Relaxed structures: amorphous Ge11Sn9S41Te39

A learned potential made each cell by melting and quenching, and DFT then relaxed it at 0 K.

A cell of the glass, with its volume free (11 Ge, 41 S, 9 Sn and 39 Te atoms), relaxed in r2SCAN+rVV10:
100
Lattice="14.5487 0 0 0 14.5487 0 0 0 14.5487" pbc="T T T"
Te 4.522 13.361 0.273
Te 8.83 12.282 0.447
S 5.237 3.161 0.493
Te 13.721 9.697 0.802
Te 7.034 8.884 0.874
S 1.554 3.045 1.006
Sn 7.225 2.021 1.35
Te 10.16 7.513 1.285
S 12.069 3.675 1.515
Te 1.727 10.363 1.647
Ge 3.548 3.643 1.856
S 8.507 4.049 2.022
S 1.836 14.046 1.958
S 3.626 5.815 2.205
Te 12.637 12.673 2.272
S 10.083 0.809 2.441
Sn 1.331 6.629 2.357
Ge 1.636 1.594 2.704
Ge 10.34 2.991 2.755
Te 6.553 7.35 3.122
Te 4.62 11.576 3.131
Te 12.515 6.967 3.28
Te 7.787 0.278 3.417
Ge 0.195 13.651 3.414
S 1.83 8.768 3.469
Te 10.323 9.174 3.522
S 3.489 2.376 3.701
S 14.421 5.405 3.833
S 14.47 1.263 4.089
Sn 6 9.623 4.571
S 10.955 3.564 4.839
Te 10.321 5.917 4.8
Te 5.05 13.885 4.822
Te 11.596 12.272 4.863
S 1.048 12.345 4.993
Te 6.811 3.535 5.153
Te 8.263 11.055 5.285
Sn 13.875 10.318 5.537
Te 5.178 6.507 6.267
Te 12.237 14.472 6.34
S 1.913 4.676 6.641
S 4.867 8.877 6.632
Te 6.489 12.5 6.858
Te 5.955 1.632 6.965
Te 7.795 5.316 6.998
S 11.772 8.692 7.021
Te 8.496 0.446 7.209
Sn 0.481 13.713 7.203
S 12.947 5.476 7.413
S 0.943 8.218 7.441
Te 9.77 2.897 7.904
S 3.195 11.502 7.902
S 13.891 11.46 7.978
Ge 0.241 4.38 8.073
Ge 13.415 7.552 8.085
S 8.336 8.514 8.234
S 14.347 2.19 8.271
Sn 3.107 5.59 8.599
Ge 10.34 9.326 8.687
S 10.348 11.589 8.703
Sn 1.292 10.263 8.827
S 4.961 4.105 9.117
S 5.199 14.405 9.352
Te 6.656 10.179 9.626
S 3.789 7.748 9.683
Ge 3.877 12.746 9.733
S 1.078 5.132 9.971
Te 8.219 2.713 10.195
S 13.456 8.026 10.224
S 1.765 13.365 10.209
S 13.032 14.409 10.273
Ge 13.72 1.984 10.438
Te 6.993 6.81 10.615
S 12.19 3.586 10.654
Te 11.133 8.324 10.933
Ge 10.075 11.949 10.905
Te 4.365 2.645 10.954
S 9.277 13.993 11.03
Te 9.109 5.123 11.127
S 4.741 11.231 11.14
S 1.465 10.131 11.24
Te 2.303 7.848 11.579
Te 8.471 10.044 11.758
S 0.623 2.209 12.102
S 11.939 11.644 12.136
Sn 1.645 0.004 12.306
Ge 12.791 13.692 12.392
Te 12.891 4.994 12.521
Te 3.37 4.738 12.556
Te 5.797 6.049 13.077
S 3.714 0.638 13.345
Te 6.522 12.135 13.332
Sn 9.496 14.418 13.45
S 0.096 13.174 13.548
S 7.864 1.658 13.577
S 11.793 0.645 13.692
Te 4.706 8.512 13.827
S 11.054 8.745 14.13
Te 10.749 4.465 14.151
Te 0.113 7.195 14.431

A cell of the glass, with its volume free (11 Ge, 41 S, 9 Sn and 39 Te atoms), relaxed in r2SCAN+rVV10:
100
Lattice="14.4716 0 0 0 14.4716 0 0 0 14.4716" pbc="T T T"
Te 10.509 8.109 0.158
S 2.799 14.455 0.158
Te 13.008 2.243 0.695
S 5.836 2.81 0.742
Te 9.648 14.002 0.729
Te 7.082 10.407 0.809
Sn 3.942 12.433 0.777
S 6.345 12.698 0.957
S 9.966 4.286 1.267
Te 0.668 8.966 1.439
Te 12.36 13.841 1.357
Ge 9.596 6.422 1.933
Te 13.688 6.698 1.991
S 2.074 2.933 2.086
Te 3.723 6.708 2.104
Ge 2.507 0.775 2.228
Sn 4.272 3.979 2.265
Te 8.37 3.153 2.657
S 7.519 6.702 2.736
S 3.087 11.364 2.789
S 0.758 14.124 3.06
S 4.456 0.302 3.245
Te 11.187 10.053 3.348
Te 13.89 10.511 3.477
Sn 5.99 9.57 3.557
S 10.712 6.808 3.83
S 12.331 1.865 3.925
Te 9.954 12.523 3.951
S 2.414 6.257 4.089
Ge 4.121 12.754 4.24
S 5.2 3.861 4.523
Sn 13.595 4.069 4.526
Ge 8.624 7.256 4.634
Te 7.798 0.368 4.659
Ge 14.163 0.855 4.68
S 6.087 11.901 4.698
S 8.267 9.411 4.828
Te 9.228 2.646 5.245
Ge 3.975 5.471 5.514
S 0.862 2.469 5.589
S 14.207 7.1 5.826
S 2.233 10.021 5.86
S 5.2 7.272 6.068
S 8.532 5.784 6.241
Te 13.71 13.265 6.234
S 11.947 4.39 6.518
Te 2.855 13.24 6.488
Te 9.77 11.837 6.635
Te 4.219 1.165 6.845
S 10.906 8.094 6.853
Ge 12.443 6.452 7.042
Te 6.674 0.077 7.232
S 2.662 4.78 7.163
Sn 0.649 8.884 7.233
Te 11.276 14.043 7.286
Sn 4.061 9.294 7.618
S 6.265 4.053 7.867
Sn 6.847 6.486 7.967
S 7.518 8.967 8.16
S 13.439 10.384 8.238
S 0.202 1.153 8.458
Ge 11.911 8.828 8.683
Sn 4.254 4.691 9.036
S 2.154 8.198 8.952
S 12.893 6.869 9.222
Te 14.103 3.443 9.259
Te 4.725 12.206 9.415
S 8.939 6.162 9.676
Te 10.134 2.591 9.77
S 5.123 6.795 9.829
S 13.818 14.393 9.808
Ge 8.716 8.4 9.891
Te 9.072 14.467 9.99
S 10.552 9.676 10.201
S 4.128 2.708 10.464
Te 1.343 5.268 10.544
Te 0.905 12.575 10.6
Te 3.14 14.139 10.671
Te 0.46 9.206 11.542
Te 6.642 11.966 11.455
Te 11.27 13.489 11.701
Te 6.978 0.174 11.838
Ge 2.545 3.397 11.85
S 6.965 3.921 11.832
S 7.663 8.569 11.829
S 10.611 3.066 12.034
Sn 8.06 6.138 12.164
S 1.324 1.683 12.425
Te 13.204 2.374 12.36
Te 10.823 6.032 12.86
Te 1.934 7.536 13.157
Te 13.097 10.285 13.339
S 3.236 11.07 13.388
Te 9.703 11.928 13.382
Te 13.871 13.003 13.391
S 3.494 4.657 13.477
Ge 5.717 4.376 13.593
Te 4.43 8.977 13.725
S 6.51 6.343 14.226
Te 13.897 5.001 14.288

A cell of the glass, with its volume free (11 Ge, 41 S, 9 Sn and 39 Te atoms), relaxed in r2SCAN+rVV10:
100
Lattice="14.4375 0 0 0 14.4375 0 0 0 14.4375" pbc="T T T"
Te 4.182 9.445 0.237
S 10.675 11.119 0.213
Te 6.991 9.129 0.487
S 13.795 12.94 0.472
Te 14.412 9.593 0.671
S 7.899 3.143 0.799
Te 5.809 1.896 1.011
Sn 0.942 7.069 1.045
Ge 11.613 13.041 0.987
S 5.338 5.793 1.3
Sn 9.452 1.449 1.589
S 13.526 5.602 1.586
S 5.151 12.343 2.046
Ge 7.325 12.84 2.134
S 1.989 0.076 2.348
S 11.512 2.45 2.422
S 2.658 3.669 2.39
Ge 0.499 12.871 2.416
Te 9.494 7.002 2.752
S 1.891 11.146 2.776
Ge 3.732 5.56 2.856
S 2.354 7.311 3.015
S 8.543 11.197 2.993
S 7.951 0.305 3.153
S 11.229 13.335 3.158
S 5.911 8.751 3.484
Te 0.586 3.76 3.701
Te 11.209 8.938 3.7
Sn 3.407 12.94 3.763
Te 11.178 3.984 4.257
Te 13.25 12.768 4.399
S 8.188 6.1 4.614
S 4.744 5.378 4.823
Te 13.417 7.584 4.837
Ge 6.188 7.127 4.927
Sn 7.103 10.603 4.862
S 4.595 0.283 5.036
Te 0.9 1.603 5.277
S 4.733 11.177 5.489
Te 7.471 2.602 5.94
S 1.766 12.557 5.86
S 7.63 12.809 6.125
Te 11.863 2.107 6.221
S 8.67 9.304 6.225
Sn 1.85 9.584 6.293
Ge 5.505 13.141 6.315
Te 11.497 6.514 6.555
Te 9.437 0.889 6.814
Te 1.642 6.426 6.829
S 5.498 7.804 6.989
Te 8.14 4.917 7.377
Te 2.402 2.369 7.567
Sn 2.513 13.928 7.737
Te 13.006 4.478 7.791
Ge 7.326 8.722 7.908
S 10.398 12.261 7.948
Te 13.822 10.002 7.954
S 4.803 13.354 8.415
S 3.15 9.993 8.545
Te 12.602 12.797 8.814
Te 6.267 1.614 9.142
S 6.904 10.569 9.137
Te 0.314 6.618 9.205
S 8.33 7.273 9.214
Te 14.335 1.856 9.437
Ge 1.314 10.708 9.529
S 1.195 13 9.607
Sn 9.244 10.997 9.721
Te 7.322 4.083 9.919
Te 3.733 4.099 10.064
Te 11.384 4.631 10.246
Te 10.578 8.598 10.181
Te 4.284 7.653 10.51
Te 9.997 2.354 10.562
Te 12.27 0.524 10.926
Te 1.203 4.264 10.908
S 12.442 9.916 11.364
S 9.366 12.73 11.452
S 1.307 10.172 11.693
Sn 3.787 10.058 11.804
Te 4.929 12.585 11.76
Te 6.423 1.122 11.86
Te 1.659 0.337 12.133
S 5.642 6.721 12.316
S 13.426 6.377 12.514
Te 9.735 6.086 12.819
S 7.76 9.849 12.764
Te 4.781 3.037 13.118
Sn 12.567 8.565 13.317
Ge 8.89 11.69 13.38
S 13.545 2.761 13.543
Te 1.67 2.637 13.643
S 2.241 6.172 13.622
Te 3.373 13.406 13.881
Ge 12.889 4.804 14.028
Ge 4.3 6.885 14.084
S 10.363 7.934 14.221
S 10.731 0.29 14.273
S 10.671 4.433 14.283
S 7.583 13.19 14.372

A cell of the glass, with its volume free (11 Ge, 41 S, 9 Sn and 39 Te atoms), relaxed in r2SCAN+rVV10:
100
Lattice="14.4347 0 0 0 14.4347 0 0 0 14.4347" pbc="T T T"
S 0.109 6.061 0.101
Te 11.299 9.279 0.179
Te 0.045 11.975 0.479
Ge 12.11 3.341 0.558
S 10.327 2.031 0.825
S 11.001 5.228 1.111
Te 2.409 0.987 1.206
Sn 12.636 7.05 1.198
Te 6.757 3.23 1.34
Te 5.4 9.548 1.347
Te 4.942 14.129 1.305
Sn 11.313 14.279 1.4
S 1.199 8.802 1.477
S 13.905 2.618 1.623
S 8.989 13.472 1.917
Te 12.281 11.136 2.013
Sn 3.157 7.656 2.705
Te 7.609 8.05 2.669
Te 1.963 4.953 2.797
Te 5.886 5.15 3.453
S 12.898 7.734 3.511
Te 9.19 11.678 3.461
S 12.268 14.355 3.641
Te 6.218 1.142 3.699
S 3.084 11.542 3.844
Sn 13.241 2.147 4.027
Te 4.021 3.148 3.993
S 2.075 13.292 4.207
S 12.575 4.471 4.254
Sn 0.666 10.123 4.319
Sn 10.135 5.511 4.445
Sn 0.137 6.189 4.503
S 1.17 1.904 4.697
S 1.978 8.014 4.923
Te 9.818 2.571 5.195
Te 5.31 11.691 5.326
Te 6.789 8.237 5.357
Te 9.723 13.127 5.795
Te 7.155 5.296 6.028
S 12.762 9.355 6.069
S 13.217 12.778 6.224
Ge 1.008 12.91 6.209
Te 7.157 2.306 6.291
S 12.902 1.744 6.67
S 10.56 6.546 6.81
Te 8.926 9.289 6.761
S 1.506 10.841 6.795
Ge 0.687 1.774 6.871
S 14.3 6.053 6.921
S 3.547 5.612 6.961
Ge 12.562 7.39 7.138
Te 7.71 11.807 7.202
S 4.626 1.992 7.586
Te 4.186 10.351 7.596
S 1.793 14.415 7.657
Sn 10.636 2.721 7.924
Sn 13.184 10.971 7.925
Ge 3.448 3.697 8.153
S 1.221 3.308 8.369
S 8.516 4.025 8.663
S 10.049 0.498 8.791
S 6.108 7.446 8.843
Ge 4.006 6.565 8.932
S 10.868 11.046 8.87
S 5.903 9.455 9.173
S 13.107 8.066 9.256
S 11.907 4.213 9.431
S 2.521 8.113 9.543
Te 5.744 14.147 9.664
Te 13.824 14.135 9.727
S 14.395 11.835 9.915
S 9.464 7.17 9.968
Ge 9.923 4.969 10.122
S 3.939 4.688 10.169
Te 3.637 12.507 10.226
Ge 11.382 8.073 10.674
Te 11.318 0.08 10.844
Te 7.772 12.727 10.901
S 0.639 5.481 11.083
Te 11.158 10.612 11.214
Te 6.967 4.091 11.434
Ge 1.729 7.411 11.535
Te 1.922 1.639 11.608
S 9.288 3.946 12.047
S 0.583 9.157 12.316
S 11.659 6.655 12.408
Te 7.486 9.11 12.398
Te 2.65 13.586 12.592
Ge 13.539 5.427 12.674
Te 8.492 0.14 12.822
S 12.72 3.353 12.818
S 3.262 7.287 13.149
Te 6.048 1.252 13.546
Te 13.106 14.035 13.689
Te 2.941 2.977 13.859
Te 6.208 5.386 13.856
Te 8.467 7.085 13.943
Ge 2.189 9.159 13.929
S 3.522 10.861 14.102
Te 7.3 11.009 14.379

A cell of the glass, with its volume free (11 Ge, 41 S, 9 Sn and 39 Te atoms), relaxed in r2SCAN+rVV10:
100
Lattice="14.606 0 0 0 14.606 0 0 0 14.606" pbc="T T T"
Te 12.914 9.954 0.077
Sn 8.696 13.761 0.214
S 0.717 13.445 0.465
Te 0.951 8.499 0.575
S 9.824 11.639 0.654
S 6.349 13.859 0.815
Ge 11.876 0.522 1.013
S 13.189 2.323 1.01
Te 7.869 6.354 0.97
S 9.732 1.113 1.231
Te 10.113 7.854 1.364
Te 3.182 10.106 1.419
Te 12.204 6.051 1.585
Sn 13.677 12.073 1.67
Te 1.161 4.011 1.899
S 3.516 0.884 2.116
S 5.657 4.154 2.369
S 7.243 9.955 2.424
Te 2.397 6.433 2.623
Ge 9.019 11.271 2.694
S 12.266 13.742 2.725
Te 13.718 8.706 2.994
Ge 6.546 13.793 3.03
Te 7.996 4.593 3.144
S 0.197 10.932 3.502
Sn 1.442 0.382 3.643
S 8.561 13.183 3.73
Ge 4.457 1.698 3.888
S 4.906 12.534 3.912
S 6.609 1.168 4.028
S 10.628 10.506 4.013
S 0.942 2.926 4.096
S 4.521 3.954 4.053
Sn 6.14 10.49 4.518
Te 12.7 2.289 4.603
Te 0.7 7.124 4.704
S 4.636 8.658 4.909
Te 10.552 6.22 4.996
Te 10.223 1.209 5.217
S 8.616 7.649 5.259
S 3.185 0.992 5.618
Ge 9.482 9.646 5.784
S 2.757 11.894 6.213
Te 12.932 12.866 6.244
Te 7.248 4.061 6.259
S 7.641 10.854 6.362
Te 14.094 0.655 6.515
Te 2.543 4.608 6.69
Sn 4.354 13.714 6.851
Te 9.897 3.266 7.032
S 4.627 5.663 7.298
Sn 4.529 8.07 7.271
S 10.849 9.722 7.441
Te 11.965 7.067 7.555
Te 7.126 14.498 7.591
Te 13.069 4.391 7.68
Te 5.967 2.319 8.071
S 2.423 8.792 8.205
Ge 2.66 11 8.221
Te 11.194 12.622 8.482
S 6.447 8.504 8.701
Te 9.186 6.118 8.753
S 3.081 0.069 8.85
Te 2.013 3.343 9.047
S 4.66 11.502 9.181
S 0.819 11.702 9.229
Te 9.174 1.606 9.305
Te 11.634 0.397 9.725
S 7.893 11.752 9.895
Te 14.58 4.956 9.957
S 7.309 5.12 10.054
S 12.578 7.551 10.112
Ge 6.063 6.942 10.286
Ge 4.024 13.354 10.316
S 3.962 6.662 10.857
Te 10.556 7.158 11.221
S 5.737 14.521 11.224
Ge 1.05 11.253 11.411
Sn 8.017 9.991 11.577
Te 11.394 3.52 11.663
S 10.387 9.596 11.704
Ge 7.235 12.961 11.669
Sn 3.843 9.104 11.8
S 13.645 12.068 11.928
S 1.243 9.12 11.986
S 0.286 0.943 12.11
S 7.173 7.801 12.087
S 8.979 14.099 12.438
Te 2.903 12.698 12.519
Te 3.182 2.374 12.661
Te 5.257 4.223 12.777
S 6.695 11.348 13.115
Sn 13.637 2.809 13.192
Te 1.334 4.508 13.24
Ge 14.109 13.807 13.232
Te 9.366 4.393 13.573
S 11.937 14.143 13.638
Te 13.468 6.558 13.784
Te 7.25 2.725 14.09
Te 4.087 7.972 14.543

A cell of the glass, with its volume free (11 Ge, 41 S, 9 Sn and 39 Te atoms), relaxed in r2SCAN+rVV10:
100
Lattice="14.6715 0 0 0 14.6715 0 0 0 14.6715" pbc="T T T"
Ge 6.303 12.456 0.053
S 13.497 2.327 0.491
Ge 5.022 6.754 0.835
S 9.996 12.577 0.816
Te 9.807 1.31 0.943
S 2.963 5.905 0.914
Ge 0.937 11.138 0.995
Sn 12.388 12.657 1.019
S 6.519 5.126 1.139
S 4.204 2.449 1.181
Te 9.935 4.055 1.189
S 8.757 7.32 1.15
S 7.181 10.852 1.4
S 5.994 14.258 1.371
Te 10.871 8.441 1.464
S 2.036 9.36 1.677
Sn 4.345 10.199 1.654
S 1.736 13.134 1.669
S 13.583 10.704 1.821
Ge 12.144 1.351 2.045
S 13.992 6.289 2.16
Sn 14.029 3.883 2.26
S 5.286 8.118 2.57
S 12.84 14.104 2.906
S 1.601 3.377 3.027
S 4.591 11.621 3.622
Ge 2.796 12.923 3.615
S 12.43 2.807 3.733
Te 10.277 9.147 4.113
S 3.508 0.314 4.158
Sn 0.126 6.696 4.445
Te 10.559 6.389 4.507
S 2.534 6.953 4.733
Te 8.458 12.139 4.72
Te 9.179 0.284 4.757
Ge 1.146 3.315 5.179
S 13.718 8.711 5.234
Te 2.732 9.232 5.535
S 1.512 12.587 5.454
Te 7.098 8.418 5.633
Te 9.719 3.19 5.772
Ge 2.11 0.027 5.871
S 0.309 1.364 5.912
S 14.248 4.759 5.85
Te 7.005 3.497 6.015
S 3.12 3.638 6.124
Te 11.35 0.052 6.498
Te 6.83 0.788 6.815
Te 5.34 6.8 7.141
Te 0.51 9.198 7.111
Te 11.832 11.948 7.136
Te 10.008 6.123 7.249
Te 5.791 12.213 7.324
Te 8.81 11.954 7.448
Te 9.138 8.915 7.518
S 3.081 0.163 7.897
Sn 2.572 2.539 8.228
Sn 9.524 1.637 8.51
Te 12.4 6.857 8.553
Te 11.797 9.516 9.038
Te 13.725 0.655 9.346
S 4.513 3.447 9.359
Te 2.896 6.87 9.51
S 11.323 3.067 9.608
Te 6.524 6.525 9.577
Te 6.062 1.591 9.683
S 7.829 3.119 9.733
Te 0.964 13.317 9.676
Te 6.28 9.362 9.866
Te 0.473 2.888 9.976
Te 5.186 12.315 9.967
Te 3.533 9.567 10.097
S 8.801 0.118 10.431
Te 0.476 8.054 10.356
S 13.915 11.836 10.524
Te 10.353 12.945 10.55
Te 11.389 2.426 11.916
S 7.965 5.476 12.417
Te 3.844 0.258 12.527
S 8.867 9.606 12.641
S 4.655 4.492 12.702
Ge 13.715 11.882 12.731
Te 11.442 7.033 12.831
S 7.408 13.036 12.95
Te 13.72 5.437 13.056
Te 0.706 7.608 13.065
S 12.027 10.545 13.133
Sn 9.741 11.89 13.1
Sn 10.147 4.633 13.165
S 1.538 3.405 13.442
S 1.075 11.239 13.43
Te 1.513 0.997 13.735
S 7.206 2.145 13.667
Ge 6.609 4.306 13.714
S 5.444 7.978 13.682
S 13.278 13.829 13.755
S 4.37 11.441 14.228
Ge 5.361 1.103 14.492
Ge 3.406 4.017 14.478
Sn 7.54 8.946 14.508
